Relaxed structures from a DFT study of SiClF adsorbed on Si-terminated C54-TiSi2(111) precovered with 17.6 Si per nm²

They can include metastable forms and reference structures, such as a clean host or a free molecule. Learned potentials proposed many of the starting structures, and made any amorphous part.

A slab (ClFSi73Ti24), relaxed in rev-vdW-DF2 with the first 30 atoms held:
99
Lattice="11.8869 0 0 -3.2621 11.4608 0 0 0 25" pbc="T T F"
Si 0.07 2.651 6
Si 6.014 2.651 6
Si 2.945 6.471 6
Si 8.889 6.471 6
Si -0.123 10.292 6
Si 5.82 10.292 6
Si 3.042 1.896 6.934
Si 8.986 1.896 6.934
Si -0.026 5.716 6.934
Si 5.917 5.716 6.934
Si 2.849 9.536 6.934
Si 8.792 9.536 6.934
Ti 5.072 0.384 7.256
Ti 11.016 0.384 7.256
Ti 2.004 4.204 7.256
Ti 7.947 4.204 7.256
Ti -1.065 8.024 7.256
Ti 4.879 8.024 7.256
Ti -0.968 3.448 8.19
Ti 4.975 3.448 8.19
Ti 1.907 7.269 8.19
Ti 7.85 7.269 8.19
Ti -1.162 11.089 8.19
Ti 4.782 11.089 8.19
Si 1.062 1.936 8.512
Si 7.005 1.936 8.512
Si 3.937 5.757 8.512
Si 9.88 5.757 8.512
Si 0.868 9.577 8.512
Si 6.812 9.577 8.512
Si 3.996 1.218 9.414
Si 9.957 1.211 9.431
Si 0.935 5.033 9.425
Si 6.852 5.011 9.43
Si -2.127 8.853 9.41
Si 3.791 8.859 9.423
Si 2.908 3.468 9.745
Si 8.845 3.481 9.732
Si -0.169 7.279 9.661
Si 5.752 7.289 9.687
Si 2.699 11.12 9.693
Si 8.653 11.09 9.704
Si 5.892 2.669 10.616
Si 2.923 6.548 10.618
Si 8.837 6.486 10.617
Si -0.232 10.303 10.602
Si 5.721 10.319 10.639
Si 0.017 2.725 10.659
Ti 2.042 1.143 11.037
Ti 7.954 1.194 11.033
Ti 7.747 8.769 10.966
Ti -1.023 5.01 11.098
Ti 4.87 4.957 11.068
Ti 1.8 8.837 11.083
Ti 4.907 0.337 11.928
Si 0.937 6.575 11.946
Ti -1.178 8.01 11.873
Ti 10.887 0.371 11.966
Ti 1.898 4.215 11.996
Si 6.806 6.516 11.976
Ti 4.776 7.983 12.009
Si 9.892 2.731 12.12
Ti 7.85 4.196 12.058
Si -2.22 10.298 12.098
Si 3.75 10.395 12.068
Si 3.96 2.701 12.269
Si 0.848 2.008 12.987
Si 6.661 1.909 13.101
Si 6.699 9.678 13.058
Si 3.569 5.911 13.154
Si 0.517 9.611 13.21
Si 9.864 5.829 13.318
Si 8.569 8.045 13.282
Si 8.75 0.475 13.429
Si 2.677 0.358 13.547
Si 2.694 8.362 13.519
Si 5.594 4.12 13.578
Si 0.257 5.345 13.873
Si 7.464 5.818 14.26
Si -2.916 11.161 14.288
Si 10.727 1.622 14.512
Si 9.02 3.382 14.458
Si 3.91 10.349 14.515
Si 5.323 6.765 14.593
Si 3.244 3.485 14.686
Si 0.843 3.342 14.905
Si 1.62 6.94 15.117
Si 6.036 0.836 15.166
Si 5.754 8.965 15.161
Si -1.894 7.737 15.277
Si 3.746 1.24 15.447
Si 6.852 3.038 15.448
Si 0.192 8.851 15.466
Si 8.131 9.247 15.466
Si 9.282 5.467 15.782
Si 3.549 5.629 15.775
Si 0.078 10.832 16.854
F -1.361 10.849 17.595
Cl 1.495 10.717 18.375

A slab (ClFSi73Ti24), relaxed in rev-vdW-DF2 with the first 30 atoms held:
99
Lattice="11.8869 0 0 -3.2621 11.4608 0 0 0 25" pbc="T T F"
Si 0.07 2.651 6
Si 6.014 2.651 6
Si 2.945 6.471 6
Si 8.889 6.471 6
Si -0.123 10.292 6
Si 5.82 10.292 6
Si 3.042 1.896 6.934
Si 8.986 1.896 6.934
Si -0.026 5.716 6.934
Si 5.917 5.716 6.934
Si 2.849 9.536 6.934
Si 8.792 9.536 6.934
Ti 5.072 0.384 7.256
Ti 11.016 0.384 7.256
Ti 2.004 4.204 7.256
Ti 7.947 4.204 7.256
Ti -1.065 8.024 7.256
Ti 4.879 8.024 7.256
Ti -0.968 3.448 8.19
Ti 4.975 3.448 8.19
Ti 1.907 7.269 8.19
Ti 7.85 7.269 8.19
Ti -1.162 11.089 8.19
Ti 4.782 11.089 8.19
Si 1.062 1.936 8.512
Si 7.005 1.936 8.512
Si 3.937 5.757 8.512
Si 9.88 5.757 8.512
Si 0.868 9.577 8.512
Si 6.812 9.577 8.512
Si 4.005 1.185 9.426
Si 9.95 1.187 9.434
Si 0.954 5.042 9.405
Si 6.876 5.023 9.436
Si -2.125 8.82 9.44
Si 3.804 8.848 9.434
Si 2.889 3.441 9.625
Si 8.847 3.452 9.74
Si -0.142 7.276 9.723
Si 5.766 7.278 9.69
Si 2.733 11.115 9.75
Si 8.661 11.065 9.71
Si -0.013 2.686 10.599
Si 5.968 2.695 10.647
Si 2.818 6.506 10.599
Si 8.764 6.492 10.646
Si -0.218 10.306 10.652
Si 5.702 10.304 10.692
Ti -1.069 4.993 10.914
Ti 1.999 1.151 11.034
Ti 4.862 4.99 11.036
Ti 8.002 1.186 11.1
Ti 1.808 8.838 11.056
Ti 7.756 8.787 11.071
Ti 1.908 4.187 11.834
Ti 4.721 7.984 11.926
Ti 4.914 0.398 11.979
Ti 10.965 0.351 11.967
Si 3.932 2.733 11.968
Ti 7.789 4.196 12.047
Ti -1.129 7.962 11.985
Si 9.952 2.76 12.148
Si 6.756 6.552 12.126
Si -2.184 10.285 12.152
Si 0.958 6.53 12.25
Si 3.763 10.388 12.287
Si 0.846 2.11 13.109
Si 9.715 5.782 13.051
Si 6.887 1.882 13.241
Si -0.106 4.377 13.222
Si 3.502 5.819 13.157
Si 6.616 9.601 13.184
Si 0.61 9.652 13.254
Si 5.555 4.211 13.438
Si 2.662 8.174 13.375
Si 2.775 0.428 13.505
Si 8.986 0.513 13.541
Si 8.588 8.055 13.513
Si 9.299 3.621 14.306
Si 4.346 2.034 14.364
Si 2.571 3.683 14.432
Si 7.469 5.977 14.436
Si 5.29 7.006 14.482
Si -2.38 10.875 14.537
Si -0.489 7.272 14.582
Si 11.168 1.171 14.709
Si 3.92 10.595 14.759
Si 7.14 3.593 15.166
Si -0.908 4.926 15.398
Si 1.796 7.069 15.366
Si 5.805 9.122 15.362
Si 1.852 9.422 15.366
Si 6.293 1.321 15.546
Si -2.271 8.754 15.527
Si 3.656 5.537 15.709
Si 0.609 2.965 15.816
Si 7.653 8.906 16.87
F 7.752 10.124 17.93
Cl 7.347 7.186 18.009

A slab (ClFSi73Ti24), relaxed in rev-vdW-DF2 with the first 30 atoms held:
99
Lattice="11.8869 0 0 -3.2621 11.4608 0 0 0 25" pbc="T T F"
Si 0.07 2.651 6
Si 6.014 2.651 6
Si 2.945 6.471 6
Si 8.889 6.471 6
Si -0.123 10.292 6
Si 5.82 10.292 6
Si 3.042 1.896 6.934
Si 8.986 1.896 6.934
Si -0.026 5.716 6.934
Si 5.917 5.716 6.934
Si 2.849 9.536 6.934
Si 8.792 9.536 6.934
Ti 5.072 0.384 7.256
Ti 11.016 0.384 7.256
Ti 2.004 4.204 7.256
Ti 7.947 4.204 7.256
Ti -1.065 8.024 7.256
Ti 4.879 8.024 7.256
Ti -0.968 3.448 8.19
Ti 4.975 3.448 8.19
Ti 1.907 7.269 8.19
Ti 7.85 7.269 8.19
Ti -1.162 11.089 8.19
Ti 4.782 11.089 8.19
Si 1.062 1.936 8.512
Si 7.005 1.936 8.512
Si 3.937 5.757 8.512
Si 9.88 5.757 8.512
Si 0.868 9.577 8.512
Si 6.812 9.577 8.512
Si 3.994 1.218 9.414
Si 9.958 1.211 9.43
Si 0.935 5.033 9.424
Si 6.851 5.01 9.429
Si -2.126 8.853 9.41
Si 3.788 8.859 9.423
Si 2.908 3.468 9.746
Si 8.846 3.481 9.731
Si -0.169 7.28 9.662
Si 5.75 7.289 9.685
Si 2.697 11.121 9.694
Si 8.653 11.09 9.703
Si 5.892 2.669 10.615
Si 2.923 6.548 10.621
Si 8.839 6.486 10.616
Si -0.231 10.303 10.604
Si 5.721 10.319 10.637
Si 0.019 2.725 10.659
Ti 2.042 1.143 11.039
Ti 7.955 1.194 11.031
Ti 7.744 8.768 10.958
Ti -1.025 5.008 11.093
Ti 4.871 4.957 11.069
Ti 1.799 8.837 11.087
Ti 4.905 0.336 11.933
Si 0.933 6.573 11.945
Ti -1.178 8.012 11.877
Ti 10.889 0.372 11.964
Ti 1.9 4.217 12
Si 6.808 6.512 11.97
Ti 4.779 7.984 12.011
Si 9.893 2.732 12.117
Ti 7.85 4.192 12.055
Si -2.224 10.297 12.092
Si 3.749 10.396 12.065
Si 3.961 2.701 12.27
Si 0.847 2.012 12.988
Si 6.665 1.909 13.095
Si 6.701 9.68 13.05
Si 3.57 5.913 13.159
Si 0.517 9.609 13.219
Si 9.89 5.836 13.324
Si 8.557 8.038 13.264
Si 8.753 0.475 13.426
Si 2.697 8.365 13.523
Si 2.67 0.353 13.559
Si 5.594 4.12 13.576
Si 0.28 5.354 13.889
Si 7.476 5.817 14.252
Si -2.918 11.154 14.286
Si 10.729 1.616 14.512
Si 9.035 3.393 14.457
Si 3.917 10.349 14.511
Si 5.332 6.757 14.591
Si 3.253 3.486 14.691
Si 0.853 3.341 14.91
Si 1.64 6.949 15.134
Si 6.05 0.841 15.16
Si -1.861 7.733 15.235
Si 5.758 8.958 15.152
Si 3.761 1.245 15.444
Si 6.865 3.044 15.44
Si 8.14 9.224 15.439
Si 0.209 8.862 15.485
Si 9.29 5.476 15.781
Si 3.565 5.628 15.784
Si 0.116 10.851 16.874
Cl -1.685 10.914 17.919
F 1.262 10.76 18.012

A slab (ClFSi73Ti24), relaxed in rev-vdW-DF2 with the first 30 atoms held:
99
Lattice="11.8869 0 0 -3.2621 11.4608 0 0 0 25" pbc="T T F"
Si 0.07 2.651 6
Si 6.014 2.651 6
Si 2.945 6.471 6
Si 8.889 6.471 6
Si -0.123 10.292 6
Si 5.82 10.292 6
Si 3.042 1.896 6.934
Si 8.986 1.896 6.934
Si -0.026 5.716 6.934
Si 5.917 5.716 6.934
Si 2.849 9.536 6.934
Si 8.792 9.536 6.934
Ti 5.072 0.384 7.256
Ti 11.016 0.384 7.256
Ti 2.004 4.204 7.256
Ti 7.947 4.204 7.256
Ti -1.065 8.024 7.256
Ti 4.879 8.024 7.256
Ti -0.968 3.448 8.19
Ti 4.975 3.448 8.19
Ti 1.907 7.269 8.19
Ti 7.85 7.269 8.19
Ti -1.162 11.089 8.19
Ti 4.782 11.089 8.19
Si 1.062 1.936 8.512
Si 7.005 1.936 8.512
Si 3.937 5.757 8.512
Si 9.88 5.757 8.512
Si 0.868 9.577 8.512
Si 6.812 9.577 8.512
Si 4.005 1.185 9.425
Si 9.95 1.187 9.434
Si 0.954 5.042 9.405
Si 6.875 5.023 9.436
Si -2.125 8.819 9.44
Si 3.803 8.848 9.434
Si 2.889 3.441 9.625
Si 8.846 3.452 9.739
Si -0.141 7.275 9.723
Si 5.766 7.278 9.691
Si 2.732 11.115 9.749
Si 8.661 11.065 9.71
Si -0.012 2.686 10.599
Si 5.968 2.697 10.648
Si 2.817 6.505 10.599
Si 8.762 6.492 10.646
Si -0.219 10.306 10.651
Si 5.701 10.304 10.692
Ti -1.07 4.994 10.914
Ti 2 1.151 11.032
Ti 4.863 4.991 11.038
Ti 8.002 1.186 11.099
Ti 1.807 8.839 11.055
Ti 7.754 8.787 11.07
Ti 1.908 4.188 11.834
Ti 4.719 7.984 11.927
Ti 4.912 0.399 11.979
Ti 10.965 0.352 11.966
Si 3.933 2.735 11.969
Ti 7.789 4.197 12.05
Ti -1.13 7.963 11.983
Si 9.951 2.759 12.145
Si 6.756 6.554 12.13
Si -2.184 10.285 12.152
Si 0.959 6.533 12.254
Si 3.762 10.389 12.285
Si 0.851 2.113 13.106
Si 9.716 5.782 13.053
Si 6.887 1.882 13.24
Si -0.104 4.38 13.221
Si 3.498 5.819 13.158
Si 6.614 9.601 13.182
Si 0.608 9.653 13.252
Si 5.556 4.213 13.441
Si 2.66 8.176 13.375
Si 2.774 0.428 13.504
Si 8.985 0.513 13.54
Si 8.589 8.059 13.507
Si 9.306 3.617 14.306
Si 4.345 2.035 14.364
Si 2.57 3.682 14.435
Si 7.471 5.98 14.444
Si 5.287 6.998 14.485
Si -2.384 10.878 14.535
Si -0.495 7.277 14.582
Si 11.169 1.18 14.699
Si 3.915 10.593 14.755
Si 7.145 3.588 15.162
Si -0.903 4.925 15.397
Si 1.79 7.069 15.363
Si 5.792 9.12 15.355
Si 1.846 9.422 15.365
Si 6.293 1.319 15.545
Si -2.287 8.758 15.527
Si 3.648 5.539 15.713
Si 0.611 2.96 15.821
Si 7.637 8.962 16.87
F 7.402 7.673 17.82
Cl 7.759 10.594 18.157

A slab (ClFSi73Ti24), relaxed in rev-vdW-DF2 with the first 30 atoms held:
99
Lattice="11.8869 0 0 -3.2621 11.4608 0 0 0 25" pbc="T T F"
Si 0.07 2.651 6
Si 6.014 2.651 6
Si 2.945 6.471 6
Si 8.889 6.471 6
Si -0.123 10.292 6
Si 5.82 10.292 6
Si 3.042 1.896 6.934
Si 8.986 1.896 6.934
Si -0.026 5.716 6.934
Si 5.917 5.716 6.934
Si 2.849 9.536 6.934
Si 8.792 9.536 6.934
Ti 5.072 0.384 7.256
Ti 11.016 0.384 7.256
Ti 2.004 4.204 7.256
Ti 7.947 4.204 7.256
Ti -1.065 8.024 7.256
Ti 4.879 8.024 7.256
Ti -0.968 3.448 8.19
Ti 4.975 3.448 8.19
Ti 1.907 7.269 8.19
Ti 7.85 7.269 8.19
Ti -1.162 11.089 8.19
Ti 4.782 11.089 8.19
Si 1.062 1.936 8.512
Si 7.005 1.936 8.512
Si 3.937 5.757 8.512
Si 9.88 5.757 8.512
Si 0.868 9.577 8.512
Si 6.812 9.577 8.512
Si 3.997 1.206 9.404
Si 9.961 1.214 9.426
Si 0.929 5.044 9.429
Si 6.856 5.021 9.422
Si -2.135 8.838 9.412
Si 3.789 8.857 9.424
Si 2.883 3.467 9.69
Si 8.854 3.484 9.73
Si -0.156 7.285 9.69
Si 5.746 7.282 9.682
Si 2.704 11.128 9.697
Si 8.646 11.08 9.696
Si 2.902 6.541 10.61
Si 8.842 6.485 10.622
Si -0.225 10.29 10.606
Si 5.705 10.312 10.643
Si 0.004 2.736 10.658
Si 5.955 2.688 10.653
Ti 2 1.107 10.976
Ti 7.975 1.188 11.035
Ti 7.731 8.765 10.958
Ti -1.004 5.03 11.138
Ti 4.877 4.957 11.062
Ti 1.805 8.845 11.079
Ti 4.884 0.374 11.911
Ti -1.185 8.002 11.898
Ti 10.889 0.371 11.968
Si 3.876 2.688 11.996
Ti 1.915 4.219 11.976
Si 6.803 6.514 11.971
Ti 4.773 7.991 12.004
Si 9.902 2.73 12.132
Ti 7.871 4.202 12.06
Si 0.964 6.612 12.055
Si -2.233 10.282 12.076
Si 3.716 10.413 12.114
Si 0.869 2.004 12.956
Si 6.681 9.686 13.048
Si 6.804 1.914 13.12
Si 3.519 5.942 13.14
Si 0.516 9.611 13.209
Si 9.88 5.85 13.344
Si 8.55 8.066 13.28
Si 2.577 0.282 13.514
Si 8.761 0.454 13.472
Si 2.708 8.417 13.528
Si 5.777 4.189 13.641
Si 0.227 5.215 13.884
Si 4.378 1.532 14.328
Si 7.492 5.891 14.289
Si -2.96 11.139 14.3
Si 3.17 3.626 14.403
Si 10.721 1.632 14.484
Si 9.038 3.403 14.495
Si 5.295 6.77 14.57
Si 3.819 10.472 14.572
Si 0.864 3.235 14.942
Si 1.616 6.861 15.025
Si 5.668 8.99 15.118
Si -1.804 7.791 15.243
Si 6.864 2.746 15.347
Si 0.33 8.823 15.474
Si 8.102 9.204 15.453
Si 9.326 5.505 15.777
Si 3.556 5.6 15.779
Si 5.837 0.559 15.921
Si 1.015 10.557 17.015
Cl 2.567 0.161 17.568
F 1.575 9.886 18.375
